Relaxed structures from a DFT study of a free-standing (001) film of 6 cation layers cut from polar orthorhombic (Pca21) ZrO2; polar axis c, with 1 H2O taken up on each face per 27 Å² cell, faces named by its polarization as cut

They can include metastable forms, forms that only their symmetry keeps from distorting, and reference structures, such as a clean host or a free molecule. Many lattices were held, and may come from another functional. Learned potentials proposed many of the starting structures, and made any amorphous part.

A film (4 H, 26 O and 12 Zr atoms), relaxed in r2SCAN+rVV10:
42
Lattice="5.0622 0 0 0 5.2732 0 0 0 31.1" pbc="T T F"
H 2.087 0.424 6.997
O 2.357 0.831 7.824
H 3.775 1.359 7.988
O 4.565 1.859 8.38
O 0.155 4.503 8.418
Zr 0.999 0.767 9.367
Zr 4.035 3.503 9.597
O 2.477 2.099 10.384
O 2.523 4.728 10.383
O 0.007 2.243 10.886
O 5.031 4.867 10.958
Zr 3.56 0.877 11.804
Zr 1.458 3.489 11.82
O 2.823 2.504 12.936
O 2.222 5.136 12.927
O 4.74 0.947 13.523
O 0.304 3.57 13.542
Zr 1.054 5.235 14.639
Zr 3.982 2.598 14.654
O 2.508 1.204 15.599
O 2.538 3.855 15.588
O 5.062 1.372 16.038
O 5.04 4.026 16.048
Zr 1.431 2.621 16.987
Zr 3.603 5.272 17.001
O 2.726 1.563 18.143
O 2.344 4.162 18.14
O 0.203 2.808 18.604
O 4.813 0.241 18.723
Zr 1.094 4.444 19.736
Zr 3.876 1.796 19.841
O 2.587 0.273 20.598
O 2.381 2.991 21.005
O 4.88 3.354 20.963
O 5 0.679 21.485
Zr 3.522 4.482 22.183
Zr 0.977 2.227 22.411
O 2.618 1.038 23.256
O 4.53 3.059 23.387
O 1.956 3.835 23.417
H 3.274 1.723 23.529
H 1.584 4.39 24.103

A film (4 H, 26 O and 12 Zr atoms), relaxed in r2SCAN+rVV10:
42
Lattice="5.0622 0 0 0 5.2732 0 0 0 30.5" pbc="T T F"
H 4.067 3.768 7.023
H 1.525 2.131 7.515
O 4.713 3.302 7.558
O 0.213 0.676 7.869
O 2.201 2.736 7.874
Zr 1.052 4.431 8.777
Zr 3.92 1.786 8.889
O 2.808 0.028 9.294
O 0.07 3.122 10.066
O 0.01 0.535 10.51
O 2.661 2.77 10.466
Zr 3.654 4.378 11.243
Zr 1.109 2.007 11.627
O 2.35 0.389 12.087
O 5.049 3.605 12.632
O 2.515 3.215 12.98
O 0.189 1.121 13.336
Zr 1.47 4.802 13.884
Zr 4.005 2.474 14.286
O 2.757 0.861 14.744
O 0.012 4.083 15.271
O 2.528 3.687 15.56
O 4.854 1.625 16.051
Zr 3.598 0.006 16.518
Zr 1.065 2.969 16.942
O 2.316 1.351 17.399
O 0.01 4.578 17.912
O 2.565 4.157 18.162
O 0.219 2.13 18.725
Zr 1.462 0.494 19.132
Zr 3.996 3.45 19.619
O 2.677 1.883 20.108
O 5.031 5.118 20.529
O 2.507 4.64 20.708
O 4.797 2.619 21.48
Zr 3.476 1.031 21.833
Zr 1.079 4.114 22.146
O 1.913 0.425 22.974
O 2.483 2.791 22.996
O 4.457 4.888 23.172
H 3.779 4.24 23.434
H 2.021 2.064 23.477

A film (4 H, 26 O and 12 Zr atoms), relaxed in r2SCAN+rVV10:
42
Lattice="5.0622 0 0 0 5.2732 0 0 0 30.7" pbc="T T F"
H 4.134 4.661 7.003
H 0.915 2.266 7.408
O 4.786 4.178 7.515
O 0.309 1.561 7.709
O 2.288 3.627 8.012
Zr 1.202 5.161 8.726
Zr 3.851 2.742 8.898
O 2.879 0.919 9.301
O 0.166 3.967 10.045
O 0.128 1.348 10.318
O 2.79 3.569 10.641
Zr 3.86 0.075 11.257
Zr 1.151 2.711 11.577
O 2.214 0.889 12.099
O 4.857 4.051 12.606
O 4.893 1.413 12.892
O 2.199 3.52 13.303
Zr 1.174 0.091 13.878
Zr 3.859 2.734 14.196
O 2.834 0.884 14.753
O 0.161 4.046 15.207
O 0.166 1.409 15.482
O 2.833 3.52 15.943
Zr 3.875 0.092 16.497
Zr 1.167 2.727 16.813
O 2.21 0.88 17.396
O 4.902 4.049 17.799
O 4.867 1.408 18.079
O 2.21 3.495 18.601
Zr 1.181 0.078 19.108
Zr 3.828 2.643 19.444
O 2.838 0.86 20.045
O 0.126 3.957 20.37
O 0.212 1.311 20.649
O 2.883 3.493 21.393
Zr 4 0.011 21.816
Zr 1.101 2.694 21.958
O 2.26 0.93 22.75
O 0.266 4.198 22.916
H 1.58 0.312 23.09
O 4.758 1.547 23.137
H 4.126 2.001 23.697

A film (4 H, 26 O and 12 Zr atoms), relaxed in r2SCAN+rVV10:
42
Lattice="5.0622 0 0 0 5.2732 0 0 0 30.8" pbc="T T F"
H 4.123 5.236 7.001
H 1.447 3.827 7.183
O 4.673 4.609 7.477
O 2.124 4.266 7.717
O 4.911 1.834 7.975
Zr 3.691 3.177 8.724
Zr 0.903 0.401 8.909
O 2.315 1.811 9.4
O 0.021 4.026 10.012
O 2.565 4.287 10.358
O 0.08 1.255 10.655
Zr 1.454 2.758 11.253
Zr 3.988 5.107 11.647
O 2.688 1.403 12.187
O 0.027 3.568 12.605
O 2.546 3.862 12.954
O 4.989 0.841 13.29
Zr 3.607 2.275 13.939
Zr 1.099 4.758 14.239
O 2.66 0.693 14.863
O 4.889 3.397 15.229
O 2.357 3.382 15.551
O 0.121 0.711 15.929
Zr 3.63 4.752 16.543
Zr 1.073 2.29 16.854
O 2.453 0.837 17.494
O 0.011 3.866 17.825
O 2.553 3.56 18.172
O 0.18 1.424 18.639
Zr 1.467 5.112 19.135
Zr 3.942 2.72 19.54
O 2.666 1.193 20.123
O 5.018 4.337 20.419
O 2.479 3.995 20.758
O 4.707 1.947 21.491
Zr 3.617 0.218 21.872
Zr 1.089 3.285 22.101
O 2.131 1.506 22.858
O 0.012 4.654 22.986
H 1.591 0.872 23.36
O 2.563 4.226 23.353
H 3.255 3.731 23.799
